Relaxed structures from a DFT study of the reaction GaCH3(g) → GaCH3* (adsorption of a growth species) on H-covered GaP(001)-2×2; one H on each dimer

They can include metastable forms, forms that only their symmetry keeps from distorting, and reference structures, such as a clean host or a free molecule. Many lattices were held, and may come from another functional. Learned potentials proposed many of the starting structures, and made any amorphous part.

A slab (1 C, 25 Ga, 19 H and 32 P atoms), relaxed in r2SCAN+rVV10 with the first 28 atoms held:
77
Lattice="10.8736 0 0 0 10.8736 0 0 0 25" pbc="T T F"
H 0.59 0.59 6
H 6.027 0.59 6
H 2.128 2.128 6
H 7.565 2.128 6
H 4.846 4.846 6
H 10.283 4.846 6
H 0.59 6.027 6
H 6.027 6.027 6
H 2.128 7.565 6
H 7.565 7.565 6
H 4.846 10.283 6
H 10.283 10.283 6
P 1.359 1.359 6.929
P 6.796 1.359 6.929
P 4.078 4.078 6.929
P 9.514 4.078 6.929
P 1.359 6.796 6.929
P 6.796 6.796 6.929
P 4.078 9.514 6.929
P 9.514 9.514 6.929
Ga 2.718 0 8.288
Ga 8.155 0 8.288
Ga 0 2.718 8.288
Ga 5.437 2.718 8.288
Ga 2.718 5.437 8.288
Ga 8.155 5.437 8.288
Ga 0 8.155 8.288
Ga 5.437 8.155 8.288
P 4.11 1.358 9.65
P 6.866 4.031 9.644
P 1.356 4.109 9.641
P 9.541 6.791 9.646
P 1.43 9.468 9.642
P 6.792 9.544 9.642
P 9.465 1.434 9.653
P 4.027 6.872 9.655
Ga 0.031 0.024 10.847
Ga 5.47 5.466 10.848
Ga 2.775 2.785 10.911
Ga 8.205 8.213 10.911
Ga 5.473 0.025 11.108
Ga 0.031 5.461 11.103
Ga 8.208 2.788 11.17
Ga 2.77 8.229 11.169
P 1.4 1.385 12.145
P 4.147 4.13 12.195
P 6.829 6.823 12.161
P 9.572 9.562 12.186
P 6.833 1.386 12.56
P 9.575 4.134 12.59
P 1.374 6.836 12.554
P 4.128 9.584 12.591
Ga 2.691 0.253 13.744
Ga 0.108 2.545 13.709
Ga 5.295 2.808 13.749
Ga 2.936 5.429 13.704
Ga 8.136 5.68 13.74
Ga 5.551 8.027 13.711
Ga 8.41 10.87 13.728
Ga 10.717 8.262 13.756
P 2.038 3.487 14.838
P 6.268 4.688 14.869
P 7.48 8.929 14.85
P 0.758 10.211 14.878
P 4.597 6.397 15.12
P 10.053 0.922 15.151
P 3.604 1.92 15.155
P 9.039 7.352 15.162
Ga 2.718 7.613 16.08
H 1.688 3.809 16.17
H 6.588 4.38 16.212
H 7.13 9.255 16.181
H 1.057 9.932 16.232
H 1.501 5.834 17.508
C 1.805 6.869 17.693
H 0.911 7.449 17.937
H 2.48 6.876 18.554

A slab (1 C, 25 Ga, 19 H and 32 P atoms), relaxed in r2SCAN+rVV10 with the first 28 atoms held:
77
Lattice="10.8736 0 0 0 10.8736 0 0 0 25" pbc="T T F"
H 0.59 0.59 6
H 6.027 0.59 6
H 2.128 2.128 6
H 7.565 2.128 6
H 4.846 4.846 6
H 10.283 4.846 6
H 0.59 6.027 6
H 6.027 6.027 6
H 2.128 7.565 6
H 7.565 7.565 6
H 4.846 10.283 6
H 10.283 10.283 6
P 1.359 1.359 6.929
P 6.796 1.359 6.929
P 4.078 4.078 6.929
P 9.514 4.078 6.929
P 1.359 6.796 6.929
P 6.796 6.796 6.929
P 4.078 9.514 6.929
P 9.514 9.514 6.929
Ga 2.718 0 8.288
Ga 8.155 0 8.288
Ga 0 2.718 8.288
Ga 5.437 2.718 8.288
Ga 2.718 5.437 8.288
Ga 8.155 5.437 8.288
Ga 0 8.155 8.288
Ga 5.437 8.155 8.288
P 4.105 1.354 9.649
P 6.866 4.031 9.642
P 1.354 4.107 9.641
P 9.546 6.795 9.647
P 1.431 9.467 9.644
P 6.792 9.546 9.643
P 9.466 1.433 9.655
P 4.029 6.87 9.653
Ga 0.028 0.02 10.848
Ga 5.465 5.459 10.848
Ga 2.764 2.775 10.911
Ga 8.209 8.217 10.911
Ga 5.472 0.027 11.109
Ga 0.035 5.464 11.104
Ga 8.204 2.787 11.168
Ga 2.771 8.223 11.17
P 6.834 6.819 12.149
P 1.394 1.374 12.16
P 4.132 4.122 12.184
P 9.572 9.564 12.193
P 6.816 1.403 12.563
P 9.564 4.148 12.585
P 1.394 6.824 12.559
P 4.141 9.568 12.592
Ga 2.706 0.24 13.745
Ga 0.108 2.577 13.698
Ga 2.967 5.43 13.724
Ga 8.125 5.687 13.748
Ga 5.542 7.976 13.717
Ga 10.725 8.245 13.744
Ga 8.361 10.859 13.714
Ga 5.281 2.826 13.755
P 2.034 3.487 14.843
P 7.469 8.916 14.846
P 6.188 4.769 14.881
P 0.834 10.125 14.868
P 10.016 0.918 15.111
P 3.6 1.918 15.16
P 4.608 6.351 15.152
P 9.041 7.353 15.16
Ga 8.784 2.734 16.177
H 1.689 3.817 16.175
H 6.484 4.481 16.232
H 7.124 9.249 16.177
H 1.149 9.824 16.214
H 10.536 3.726 17.792
C 9.487 3.434 17.91
H 8.921 4.308 18.242
H 9.436 2.662 18.684

A slab (1 C, 25 Ga, 19 H and 32 P atoms), relaxed in r2SCAN+rVV10 with the first 28 atoms held:
77
Lattice="10.8736 0 0 0 10.8736 0 0 0 25" pbc="T T F"
H 0.59 0.59 6
H 6.027 0.59 6
H 2.128 2.128 6
H 7.565 2.128 6
H 4.846 4.846 6
H 10.283 4.846 6
H 0.59 6.027 6
H 6.027 6.027 6
H 2.128 7.565 6
H 7.565 7.565 6
H 4.846 10.283 6
H 10.283 10.283 6
P 1.359 1.359 6.929
P 6.796 1.359 6.929
P 4.078 4.078 6.929
P 9.514 4.078 6.929
P 1.359 6.796 6.929
P 6.796 6.796 6.929
P 4.078 9.514 6.929
P 9.514 9.514 6.929
Ga 2.718 0 8.288
Ga 8.155 0 8.288
Ga 0 2.718 8.288
Ga 5.437 2.718 8.288
Ga 2.718 5.437 8.288
Ga 8.155 5.437 8.288
Ga 0 8.155 8.288
Ga 5.437 8.155 8.288
P 9.469 1.426 9.645
P 6.864 4.034 9.64
P 1.353 4.11 9.643
P 4.034 6.867 9.65
P 1.427 9.47 9.642
P 6.789 9.548 9.644
P 4.111 1.352 9.653
P 9.551 6.786 9.655
Ga 0.027 0.022 10.855
Ga 2.769 2.779 10.905
Ga 5.468 5.461 10.856
Ga 8.211 8.218 10.901
Ga 5.472 0.022 11.124
Ga 8.207 2.779 11.146
Ga 0.041 5.456 11.125
Ga 2.767 8.217 11.153
P 1.383 1.4 12.151
P 4.121 4.133 12.186
P 6.827 6.841 12.153
P 9.56 9.564 12.192
P 6.838 1.407 12.559
P 9.563 4.104 12.586
P 1.414 6.828 12.567
P 4.113 9.56 12.588
Ga 2.695 0.26 13.717
Ga 5.276 2.814 13.724
Ga 8.124 5.662 13.695
Ga 5.529 7.992 13.734
Ga 10.752 8.258 13.719
Ga 8.392 10.87 13.741
Ga 0.112 2.548 13.753
Ga 2.96 5.416 13.76
P 7.407 8.979 14.849
P 2.052 3.468 14.874
P 6.206 4.752 14.855
P 0.773 10.195 14.858
P 3.631 1.889 15.141
P 9.09 7.331 15.106
P 10.069 0.884 15.172
P 4.64 6.325 15.168
Ga 10.209 5.404 16.131
H 1.752 3.76 16.224
H 6.553 4.428 16.187
H 7.087 9.281 16.193
H 1.112 9.864 16.191
H 8.883 3.532 17.31
C 9.245 4.511 17.644
H 8.4 5.101 18.008
H 9.936 4.335 18.475

A slab (1 C, 25 Ga, 19 H and 32 P atoms), relaxed in r2SCAN+rVV10 with the first 28 atoms held:
77
Lattice="10.8736 0 0 0 10.8736 0 0 0 25" pbc="T T F"
H 0.59 0.59 6
H 6.027 0.59 6
H 2.128 2.128 6
H 7.565 2.128 6
H 4.846 4.846 6
H 10.283 4.846 6
H 0.59 6.027 6
H 6.027 6.027 6
H 2.128 7.565 6
H 7.565 7.565 6
H 4.846 10.283 6
H 10.283 10.283 6
P 1.359 1.359 6.929
P 6.796 1.359 6.929
P 4.078 4.078 6.929
P 9.514 4.078 6.929
P 1.359 6.796 6.929
P 6.796 6.796 6.929
P 4.078 9.514 6.929
P 9.514 9.514 6.929
Ga 2.718 0 8.288
Ga 8.155 0 8.288
Ga 0 2.718 8.288
Ga 5.437 2.718 8.288
Ga 2.718 5.437 8.288
Ga 8.155 5.437 8.288
Ga 0 8.155 8.288
Ga 5.437 8.155 8.288
P 9.467 1.427 9.65
P 6.866 4.034 9.643
P 1.354 4.109 9.642
P 4.036 6.866 9.646
P 1.426 9.47 9.64
P 6.79 9.547 9.643
P 4.112 1.351 9.653
P 9.551 6.786 9.655
Ga 0.028 0.02 10.856
Ga 2.769 2.776 10.905
Ga 5.468 5.462 10.855
Ga 8.205 8.21 10.902
Ga 5.476 0.023 11.123
Ga 0.041 5.454 11.123
Ga 2.774 8.219 11.144
Ga 8.212 2.786 11.155
P 1.383 1.397 12.15
P 4.12 4.133 12.185
P 6.825 6.836 12.157
P 9.555 9.561 12.191
P 6.84 1.408 12.562
P 9.57 4.112 12.599
P 1.421 6.83 12.551
P 4.116 9.56 12.585
Ga 2.693 0.255 13.712
Ga 5.271 2.812 13.724
Ga 8.121 5.654 13.709
Ga 5.527 7.991 13.734
Ga 10.749 8.248 13.706
Ga 8.396 10.872 13.742
Ga 0.115 2.547 13.755
Ga 2.957 5.415 13.76
P 7.408 8.982 14.848
P 2.051 3.467 14.873
P 6.199 4.75 14.86
P 0.775 10.182 14.854
P 3.623 1.885 15.14
P 9.052 7.322 15.099
P 10.076 0.876 15.17
P 4.634 6.326 15.171
H 1.737 3.765 16.217
H 6.546 4.428 16.192
H 7.094 9.283 16.194
H 1.122 9.856 16.186
Ga 0.068 6.298 16.286
C 0.607 7.286 17.946
H 1.692 7.428 17.963
H 0.114 8.257 18.036
H 0.339 6.683 18.821

A slab (1 C, 25 Ga, 19 H and 32 P atoms), relaxed in r2SCAN+rVV10 with the first 28 atoms held:
77
Lattice="10.8736 0 0 0 10.8736 0 0 0 25" pbc="T T F"
H 0.59 0.59 6
H 6.027 0.59 6
H 2.128 2.128 6
H 7.565 2.128 6
H 4.846 4.846 6
H 10.283 4.846 6
H 0.59 6.027 6
H 6.027 6.027 6
H 2.128 7.565 6
H 7.565 7.565 6
H 4.846 10.283 6
H 10.283 10.283 6
P 1.359 1.359 6.929
P 6.796 1.359 6.929
P 4.078 4.078 6.929
P 9.514 4.078 6.929
P 1.359 6.796 6.929
P 6.796 6.796 6.929
P 4.078 9.514 6.929
P 9.514 9.514 6.929
Ga 2.718 0 8.288
Ga 8.155 0 8.288
Ga 0 2.718 8.288
Ga 5.437 2.718 8.288
Ga 2.718 5.437 8.288
Ga 8.155 5.437 8.288
Ga 0 8.155 8.288
Ga 5.437 8.155 8.288
P 9.47 1.431 9.649
P 6.864 4.032 9.642
P 1.353 4.11 9.644
P 4.031 6.863 9.646
P 1.427 9.472 9.64
P 6.791 9.546 9.642
P 4.115 1.349 9.655
P 9.549 6.787 9.653
Ga 0.033 0.028 10.855
Ga 2.774 2.78 10.902
Ga 5.467 5.462 10.854
Ga 8.209 8.216 10.905
Ga 5.48 0.021 11.123
Ga 0.038 5.459 11.123
Ga 2.774 8.223 11.145
Ga 8.208 2.784 11.153
P 1.394 1.402 12.155
P 4.125 4.129 12.19
P 6.824 6.837 12.151
P 9.561 9.571 12.185
P 6.856 1.391 12.565
P 9.555 4.124 12.592
P 1.404 6.846 12.555
P 4.133 9.544 12.585
Ga 2.695 0.22 13.699
Ga 0.099 2.555 13.734
Ga 5.319 2.821 13.713
Ga 2.96 5.44 13.737
Ga 8.133 5.697 13.718
Ga 10.714 8.25 13.722
Ga 5.553 7.991 13.751
Ga 8.402 10.853 13.759
P 1.976 3.553 14.848
P 6.209 4.758 14.859
P 7.492 8.906 14.873
P 0.775 10.186 14.855
P 3.637 1.895 15.09
P 9.069 7.328 15.141
P 10.083 0.888 15.17
P 4.635 6.326 15.169
H 1.659 3.85 16.194
H 6.548 4.429 16.192
H 7.185 9.199 16.221
H 1.119 9.858 16.188
Ga 4.88 0.168 16.307
C 4.32 10.755 18.206
H 3.23 10.694 18.285
H 4.756 9.84 18.614
H 4.653 0.728 18.815

A slab (1 C, 25 Ga, 19 H and 32 P atoms), relaxed in r2SCAN+rVV10 with the first 28 atoms held:
77
Lattice="10.8736 0 0 0 10.8736 0 0 0 25" pbc="T T F"
H 0.59 0.59 6
H 6.027 0.59 6
H 2.128 2.128 6
H 7.565 2.128 6
H 4.846 4.846 6
H 10.283 4.846 6
H 0.59 6.027 6
H 6.027 6.027 6
H 2.128 7.565 6
H 7.565 7.565 6
H 4.846 10.283 6
H 10.283 10.283 6
P 1.359 1.359 6.929
P 6.796 1.359 6.929
P 4.078 4.078 6.929
P 9.514 4.078 6.929
P 1.359 6.796 6.929
P 6.796 6.796 6.929
P 4.078 9.514 6.929
P 9.514 9.514 6.929
Ga 2.718 0 8.288
Ga 8.155 0 8.288
Ga 0 2.718 8.288
Ga 5.437 2.718 8.288
Ga 2.718 5.437 8.288
Ga 8.155 5.437 8.288
Ga 0 8.155 8.288
Ga 5.437 8.155 8.288
P 4.113 1.349 9.65
P 6.866 4.031 9.643
P 1.352 4.113 9.643
P 9.548 6.788 9.649
P 1.431 9.467 9.642
P 6.788 9.547 9.643
P 9.465 1.433 9.653
P 4.028 6.87 9.653
Ga 0.031 0.024 10.847
Ga 5.467 5.461 10.847
Ga 2.768 2.774 10.897
Ga 8.208 8.215 10.901
Ga 5.469 0.018 11.123
Ga 0.033 5.461 11.12
Ga 8.203 2.785 11.168
Ga 2.767 8.223 11.167
P 1.394 1.389 12.144
P 6.833 6.826 12.146
P 4.131 4.12 12.175
P 9.568 9.564 12.177
P 6.828 1.392 12.569
P 9.565 4.13 12.6
P 1.386 6.843 12.575
P 4.119 9.566 12.608
Ga 2.677 0.259 13.747
Ga 0.101 2.538 13.721
Ga 5.265 2.802 13.737
Ga 2.937 5.404 13.708
Ga 8.139 5.7 13.733
Ga 5.558 7.999 13.715
Ga 8.405 10.864 13.725
Ga 10.702 8.266 13.753
P 2.025 3.483 14.844
P 6.237 4.711 14.846
P 7.478 8.934 14.852
P 0.753 10.206 14.874
P 4.668 6.281 15.101
P 10.052 0.902 15.154
P 3.594 1.918 15.164
P 9.032 7.356 15.168
H 3.819 9.366 15.82
H 1.686 3.826 16.173
H 6.545 4.444 16.201
H 7.15 9.275 16.187
H 1.097 9.907 16.21
H 2.781 8.337 16.82
C 3.724 8.898 16.809
Ga 5.273 7.602 17.284
H 3.658 9.701 17.549

A slab (1 C, 25 Ga, 19 H and 32 P atoms), relaxed in r2SCAN+rVV10 with the first 28 atoms held:
77
Lattice="10.8736 0 0 0 10.8736 0 0 0 25" pbc="T T F"
H 0.59 0.59 6
H 6.027 0.59 6
H 2.128 2.128 6
H 7.565 2.128 6
H 4.846 4.846 6
H 10.283 4.846 6
H 0.59 6.027 6
H 6.027 6.027 6
H 2.128 7.565 6
H 7.565 7.565 6
H 4.846 10.283 6
H 10.283 10.283 6
P 1.359 1.359 6.929
P 6.796 1.359 6.929
P 4.078 4.078 6.929
P 9.514 4.078 6.929
P 1.359 6.796 6.929
P 6.796 6.796 6.929
P 4.078 9.514 6.929
P 9.514 9.514 6.929
Ga 2.718 0 8.288
Ga 8.155 0 8.288
Ga 0 2.718 8.288
Ga 5.437 2.718 8.288
Ga 2.718 5.437 8.288
Ga 8.155 5.437 8.288
Ga 0 8.155 8.288
Ga 5.437 8.155 8.288
P 4.115 1.349 9.649
P 6.866 4.031 9.643
P 1.351 4.112 9.642
P 9.55 6.786 9.649
P 1.431 9.467 9.644
P 6.788 9.548 9.642
P 9.465 1.434 9.653
P 4.027 6.871 9.652
Ga 0.028 0.022 10.846
Ga 5.466 5.461 10.845
Ga 2.772 2.777 10.893
Ga 8.203 8.208 10.895
Ga 5.47 0.019 11.124
Ga 0.038 5.461 11.122
Ga 8.207 2.787 11.168
Ga 2.768 8.223 11.172
P 1.393 1.393 12.138
P 6.824 6.828 12.143
P 4.124 4.128 12.175
P 9.562 9.555 12.172
P 6.83 1.398 12.571
P 9.56 4.137 12.602
P 1.397 6.83 12.578
P 4.128 9.562 12.61
Ga 2.698 0.272 13.725
Ga 0.129 2.572 13.715
Ga 5.268 2.822 13.733
Ga 2.975 5.423 13.738
Ga 8.126 5.707 13.732
Ga 5.55 7.974 13.738
Ga 10.695 8.239 13.734
Ga 8.372 10.825 13.719
P 0.773 10.173 14.839
P 2.04 3.49 14.858
P 6.206 4.752 14.855
P 7.467 8.915 14.867
P 10.072 0.866 15.094
P 3.604 1.917 15.158
P 4.636 6.322 15.166
P 9.038 7.351 15.168
H 1.688 3.801 16.191
H 6.541 4.427 16.19
H 7.161 9.268 16.202
H 1.07 9.867 16.196
Ga 9.929 0.037 17.639
H 1.389 1.358 17.654
H 0.051 2.416 18.127
C 0.459 1.403 18.233
H 0.708 1.247 19.287

A slab (1 C, 25 Ga, 19 H and 32 P atoms), relaxed in r2SCAN+rVV10 with the first 28 atoms held:
77
Lattice="10.8736 0 0 0 10.8736 0 0 0 25" pbc="T T F"
H 0.59 0.59 6
H 6.027 0.59 6
H 2.128 2.128 6
H 7.565 2.128 6
H 4.846 4.846 6
H 10.283 4.846 6
H 0.59 6.027 6
H 6.027 6.027 6
H 2.128 7.565 6
H 7.565 7.565 6
H 4.846 10.283 6
H 10.283 10.283 6
P 1.359 1.359 6.929
P 6.796 1.359 6.929
P 4.078 4.078 6.929
P 9.514 4.078 6.929
P 1.359 6.796 6.929
P 6.796 6.796 6.929
P 4.078 9.514 6.929
P 9.514 9.514 6.929
Ga 2.718 0 8.288
Ga 8.155 0 8.288
Ga 0 2.718 8.288
Ga 5.437 2.718 8.288
Ga 2.718 5.437 8.288
Ga 8.155 5.437 8.288
Ga 0 8.155 8.288
Ga 5.437 8.155 8.288
P 9.466 1.431 9.649
P 6.869 4.029 9.642
P 1.353 4.112 9.642
P 4.026 6.87 9.648
P 1.429 9.466 9.642
P 6.794 9.545 9.644
P 4.115 1.349 9.653
P 9.552 6.786 9.654
Ga 0.032 0.025 10.845
Ga 5.465 5.46 10.838
Ga 2.774 2.781 10.899
Ga 8.215 8.216 10.905
Ga 5.479 0.019 11.123
Ga 0.042 5.458 11.126
Ga 8.211 2.784 11.164
Ga 2.765 8.219 11.165
P 1.39 1.397 12.137
P 6.824 6.832 12.136
P 4.129 4.132 12.178
P 9.571 9.568 12.187
P 6.843 1.397 12.571
P 9.577 4.116 12.602
P 1.403 6.827 12.583
P 4.124 9.558 12.594
Ga 2.696 0.26 13.707
Ga 0.121 2.532 13.743
Ga 5.274 2.812 13.725
Ga 8.112 5.663 13.697
Ga 5.529 7.968 13.724
Ga 10.735 8.268 13.736
Ga 8.417 10.872 13.742
Ga 2.972 5.411 13.757
P 7.429 8.954 14.834
P 2.051 3.469 14.858
P 6.209 4.743 14.853
P 0.784 10.204 14.866
P 3.616 1.895 15.139
P 8.992 7.384 15.095
P 10.079 0.888 15.181
P 4.645 6.317 15.173
H 0.935 6.256 15.734
H 1.728 3.796 16.194
H 6.565 4.423 16.184
H 7.14 9.249 16.188
H 1.158 9.912 16.2
C 0.863 6.582 16.778
H 1.864 6.879 17.112
Ga 10.35 8.061 17.222
H 0.565 5.708 17.373
